Relaxed crystal structures

La4Mn2P2O5 (P-4m2), relaxed in r2SCAN:
{"group": "P-4m2", "cell": {"a": 4.037, "c": 14.653}, "sites": [["Mn", "1a", 0, 0, 0], ["Mn", "1b", 0.5, 0.5, 0], ["P", "2g", 0, 0.5, 0.0938], ["La", "2g", 0, 0.5, 0.7808], ["La", "2g", 0, 0.5, 0.3909], ["O", "2e", 0, 0, 0.2965], ["O", "2f", 0.5, 0.5, 0.3134], ["O", "1d", 0, 0, 0.5]]}

Cr2Th3P2O4 (I4/mmm), relaxed in r2SCAN:
{"group": "I4/mmm", "cell": {"a": 3.945, "c": 22.655}, "sites": [["Th", "2a", 0, 0, 0], ["Th", "4e", 0, 0, 0.3779], ["Cr", "4d", 0, 0.5, 0.25], ["P", "4e", 0, 0, 0.1844], ["O", "8g", 0, 0.5, 0.0615]]}

La6Mn4P4O7 (P-4m2), relaxed in r2SCAN:
{"group": "P-4m2", "cell": {"a": 4.043, "c": 23.524}, "sites": [["O", "1a", 0, 0, 0], ["O", "1b", 0.5, 0.5, 0], ["La", "2g", 0, 0.5, 0.0525], ["P", "2g", 0, 0.5, 0.8694], ["Mn", "2e", 0, 0, 0.1889], ["Mn", "2f", 0.5, 0.5, 0.189], ["P", "2g", 0, 0.5, 0.2473], ["La", "2g", 0, 0.5, 0.6747], ["O", "2e", 0, 0, 0.3733], ["O", "2f", 0.5, 0.5, 0.384], ["La", "2g", 0, 0.5, 0.4321], ["O", "1d", 0, 0, 0.5]]}

Nd6Mn4P4O7 (P-4m2), relaxed in r2SCAN:
{"group": "P-4m2", "cell": {"a": 3.99, "c": 23.146}, "sites": [["O", "1a", 0, 0, 0], ["O", "1b", 0.5, 0.5, 0], ["Nd", "2g", 0, 0.5, 0.0518], ["P", "2g", 0, 0.5, 0.8708], ["Mn", "2e", 0, 0, 0.1891], ["Mn", "2f", 0.5, 0.5, 0.1892], ["P", "2g", 0, 0.5, 0.2492], ["Nd", "2g", 0, 0.5, 0.6736], ["O", "2e", 0, 0, 0.3741], ["O", "2f", 0.5, 0.5, 0.3841], ["Nd", "2g", 0, 0.5, 0.4316], ["O", "1d", 0, 0, 0.5]]}

La6Mn4P4O7 (Cm), relaxed in r2SCAN:
{"group": "Cm", "cell": {"a": 24.063, "b": 4.001, "c": 8.13, "beta": 99.73}, "sites": [["La", "2a", 0.996, 0, 0.998], ["La", "2a", 0.0029, 0, 0.5015], ["La", "2a", 0.6218, 0, 0.3257], ["La", "2a", 0.6218, 0, 0.7963], ["La", "2a", 0.3932, 0, 0.2023], ["La", "2a", 0.3933, 0, 0.6908], ["Mn", "2a", 0.7556, 0, 0.1271], ["Mn", "2a", 0.7567, 0, 0.629], ["Mn", "2a", 0.2546, 0, 0.3759], ["Mn", "2a", 0.2554, 0, 0.879], ["P", "2a", 0.197, 0, 0.098], ["P", "2a", 0.1972, 0, 0.599], ["P", "2a", 0.8136, 0, 0.9066], ["P", "2a", 0.8127, 0, 0.4065], ["O", "2a", 0.5711, 0, 0.5355], ["O", "2a", 0.0714, 0, 0.2533], ["O", "2a", 0.0714, 0, 0.8181], ["O", "2a", 0.4477, 0, 0.9739], ["O", "2a", 0.4445, 0, 0.4722], ["O", "2a", 0.9434, 0, 0.2248], ["O", "2a", 0.9435, 0, 0.7186]]}

La6Mn4P4O7 (P-4m2), relaxed in HSE06:
{"group": "P-4m2", "cell": {"a": 4.061, "c": 23.633}, "sites": [["O", "1a", 0, 0, 0], ["O", "1b", 0.5, 0.5, 0], ["La", "2g", 0, 0.5, 0.0514], ["P", "2g", 0, 0.5, 0.8713], ["Mn", "2e", 0, 0, 0.1896], ["Mn", "2f", 0.5, 0.5, 0.1897], ["P", "2g", 0, 0.5, 0.2506], ["La", "2g", 0, 0.5, 0.6722], ["O", "2e", 0, 0, 0.3746], ["O", "2f", 0.5, 0.5, 0.3857], ["La", "2g", 0, 0.5, 0.4325], ["O", "1d", 0, 0, 0.5]]}

Ac6Mn4P4O7 (P-4m2), relaxed in r2SCAN:
{"group": "P-4m2", "cell": {"a": 4.145, "c": 24.295}, "sites": [["O", "1a", 0, 0, 0], ["O", "1b", 0.5, 0.5, 0], ["Ac", "2g", 0, 0.5, 0.054], ["P", "2g", 0, 0.5, 0.8671], ["Mn", "2e", 0, 0, 0.1881], ["Mn", "2f", 0.5, 0.5, 0.1881], ["P", "2g", 0, 0.5, 0.2433], ["Ac", "2g", 0, 0.5, 0.6778], ["O", "2e", 0, 0, 0.3726], ["O", "2f", 0.5, 0.5, 0.3809], ["Ac", "2g", 0, 0.5, 0.4316], ["O", "1d", 0, 0, 0.5]]}

AcMnPO (P4/nmm), relaxed in r2SCAN:
{"group": "P4/nmm", "origin": 2, "cell": {"a": 4.143, "c": 9.145}, "sites": [["Ac", "2c", 0.25, 0.25, 0.1435], ["Mn", "2b", 0.75, 0.25, 0.5], ["P", "2c", 0.25, 0.25, 0.6468], ["O", "2a", 0.75, 0.25, 0]]}

La6Mn4P4O7 (R-3m), relaxed in r2SCAN:
{"group": "R-3m", "cell": {"a": 4.035, "c": 81.175}, "sites": [["La", "6c", 0, 0, 0.3512], ["La", "6c", 0, 0, 0.7221], ["La", "6c", 0, 0, 0.8144], ["Mn", "6c", 0, 0, 0.425], ["Mn", "6c", 0, 0, 0.1115], ["P", "6c", 0, 0, 0.0818], ["P", "6c", 0, 0, 0.4547], ["O", "3a", 0, 0, 0], ["O", "6c", 0, 0, 0.6922], ["O", "6c", 0, 0, 0.3808], ["O", "6c", 0, 0, 0.1557]]}

La6Mn4P4O7 (Pccm), relaxed in r2SCAN:
{"group": "Pccm", "cell": {"a": 23.185, "b": 5.755, "c": 5.804}, "sites": [["La", "4q", 0.0674, 0.21, 0], ["La", "4q", 0.1724, 0.731, 0], ["La", "4q", 0.4476, 0.2498, 0], ["Mn", "4i", 0.3094, 0, 0.25], ["Mn", "4j", 0.3108, 0.5, 0.25], ["P", "4q", 0.2517, 0.2543, 0], ["P", "4q", 0.3686, 0.7518, 0], ["O", "2e", 0, 0, 0.25], ["O", "4i", 0.127, 0, 0.25], ["O", "4j", 0.1127, 0.5, 0.25], ["O", "2f", 0.5, 0, 0.25], ["O", "2h", 0.5, 0.5, 0.25]]}
